Relaxed structures: SrAu5Zn

Films of SrAu5Zn with (100) faces were cut to different thicknesses. Each has the bulk's composition, and bare surfaces. The in-plane lattice was held at the bulk's, and all atoms relaxed.

The (100) surface of SrAu5Zn (I-4m2), 3.6 Å film, relaxed in r2SCAN:
7
Lattice="7.1863 0 0 0 5.3238 0 0 0 15.7844" pbc="T T F"
Au 2.2 5.284 6.518
Au 4.986 5.284 6.518
Au 0 1.451 7.892
Sr 3.593 2.627 7.892
Zn 0 4.067 7.892
Au 2.2 5.284 9.266
Au 4.986 5.284 9.266

The (100) surface of SrAu5Zn (I-4m2), 3.6 Å film, relaxed in PBEsol:
7
Lattice="7.1071 0 0 0 5.2833 0 0 0 15.7844" pbc="T T F"
Au 2.177 5.269 6.534
Au 4.93 5.269 6.534
Au 0 1.374 7.892
Sr 3.554 2.627 7.892
Zn 0 3.983 7.892
Au 2.177 5.269 9.251
Au 4.93 5.269 9.251

The (100) surface of SrAu5Zn (I-4m2), 7.1 Å film, relaxed in r2SCAN:
14
Lattice="7.1863 0 0 0 5.3238 0 0 0 19.3379" pbc="T T F"
Au 2.196 5.281 6.701
Au 4.991 5.281 6.701
Sr 3.593 2.611 7.508
Au 0 1.328 7.823
Zn 0 4.05 7.989
Au 2.095 0.041 9.549
Au 5.091 0.041 9.549
Au 1.498 2.703 9.789
Au 5.688 2.703 9.789
Zn 3.593 1.388 11.349
Au 3.593 3.99 11.515
Sr 0 5.273 11.83
Au 1.398 2.619 12.637
Au 5.789 2.619 12.637

The (100) surface of SrAu5Zn (I-4m2), 7.1 Å film, relaxed in PBEsol:
14
Lattice="7.1071 0 0 0 5.2833 0 0 0 19.3379" pbc="T T F"
Au 2.173 5.261 6.711
Au 4.934 5.261 6.711
Sr 3.554 2.612 7.566
Au 0 1.298 7.874
Zn 0 3.994 7.985
Au 2.09 0.033 9.511
Au 5.017 0.033 9.511
Au 1.464 2.675 9.827
Au 5.644 2.675 9.827
Zn 3.554 1.352 11.353
Au 3.554 3.94 11.464
Sr 0 5.254 11.772
Au 1.381 2.619 12.627
Au 5.727 2.619 12.627

The (100) surface of SrAu5Zn (I-4m2), 10.7 Å film, relaxed in r2SCAN:
21
Lattice="7.1863 0 0 0 5.3238 0 0 0 22.8915" pbc="T T F"
Au 2.199 0.051 6.567
Au 4.988 0.051 6.567
Sr 3.593 2.681 7.616
Au 0 1.324 7.867
Zn 0 4.023 8.031
Au 2.191 5.314 9.351
Au 4.996 5.314 9.351
Au 1.432 2.639 10.009
Au 5.754 2.639 10.009
Zn 3.593 1.281 11.446
Au 3.593 3.905 11.446
Sr 0 5.303 11.446
Au 1.432 2.639 12.882
Au 5.754 2.639 12.882
Au 2.191 5.314 13.541
Au 4.996 5.314 13.541
Zn 0 4.023 14.861
Au 0 1.324 15.025
Sr 3.593 2.681 15.275
Au 2.199 0.051 16.325
Au 4.988 0.051 16.325

The (100) surface of SrAu5Zn (I-4m2), 10.7 Å film, relaxed in PBEsol:
21
Lattice="7.1071 0 0 0 5.2833 0 0 0 22.8915" pbc="T T F"
Au 2.172 0.057 6.611
Au 4.936 0.057 6.611
Sr 3.554 2.664 7.658
Au 0 1.303 7.924
Zn 0 3.981 8.047
Au 2.166 5.271 9.364
Au 4.941 5.271 9.364
Au 1.419 2.617 10.029
Au 5.689 2.617 10.029
Zn 3.554 1.284 11.446
Au 3.554 3.896 11.446
Sr 0 5.263 11.446
Au 1.419 2.617 12.863
Au 5.689 2.617 12.863
Au 2.166 5.271 13.528
Au 4.941 5.271 13.528
Zn 0 3.981 14.845
Au 0 1.303 14.967
Sr 3.554 2.664 15.234
Au 2.172 0.057 16.281
Au 4.936 0.057 16.281
